Tetragonal Sr2ZrPtO6 from first principles

This crystal was modelled from Sr2TiPtO6 (I4/m; itself a constructed crystal) by replacing Ti by Zr.

We optimised the atoms and lattice with plane-wave HSE06 in VASP, keeping the symmetry. For comparison we relaxed it with r2SCAN (VASP) and the machine-learned potential SevenNet-l3i5+D3(BJ).

Computing times, on virtual CPUs of a shared AMD EPYC server
Method | k-points | One run
HSE06 (VASP) | 3×3×3 | not given
r2SCAN (VASP) | 6×6×6 | not given
TPSS (Quantum ESPRESSO) | 6×6×6 | 8.1 min on 8 CPUs
N12-SX (VASP) | 4×4×4 | not given
SevenNet-l3i5+D3(BJ) | n/a | under 1 s on 1 CPU
One run is the wall time to compute the 10-atom cell from scratch, at fixed geometry with those k-points, plus any analysis of its bands, orbitals and charges, which differs between methods. Semilocal runs correct the energies, forces and stresses of HSE06 (VASP) for a coarse k-mesh, and a single run's time leaves them out.

Spin-orbit coupling is left out of the properties listed below, though the crystal holds Pt. The HSE06 k-mesh is coarse, which can put its gap about 0.05 eV off.

The crystal is tetragonal (I4/m). Its primitive cell in JSON:
{"lattice_angstrom": [[2.8318, -2.8318, -4.0525], [-2.8318, 2.8318, -4.0525], [2.8318, 2.8318, 4.0525]], "species": ["O", "O", "O", "O", "O", "O", "Zr", "Sr", "Sr", "Pt"], "fractional": [[0.7539, 0.7539, 0.0], [0.2461, 0.2461, 0.0], [0.2042, 0.2877, 0.4918], [0.7958, 0.7123, 0.5082], [0.7123, 0.2042, 0.9165], [0.2877, 0.7958, 0.0835], [0.5, 0.5, 0.0], [0.75, 0.25, 0.5], [0.25, 0.75, 0.5], [0.0, 0.0, 0.0]]}

At 0 K, PBEsol in the program Quantum ESPRESSO finds a vibration that is very soft or unstable.

Property | Method and value
Band gap (eV) | HSE06 gives 3.36, r2SCAN gives 1.96
Formation energy (eV/atom) | HSE06 gives −2.556, r2SCAN gives −2.719, SevenNet-l3i5+D3(BJ) gives −2.465
Volume per atom (Å³) | HSE06 gives 13.00, r2SCAN gives 13.14, SevenNet-l3i5+D3(BJ) gives 13.25
Highest TO phonon at Γ (cm⁻¹) | SevenNet-l3i5+D3(BJ) gives 810

In HSE06 the gap is nearly direct; the conduction edge is mainly Pt d and Zr d.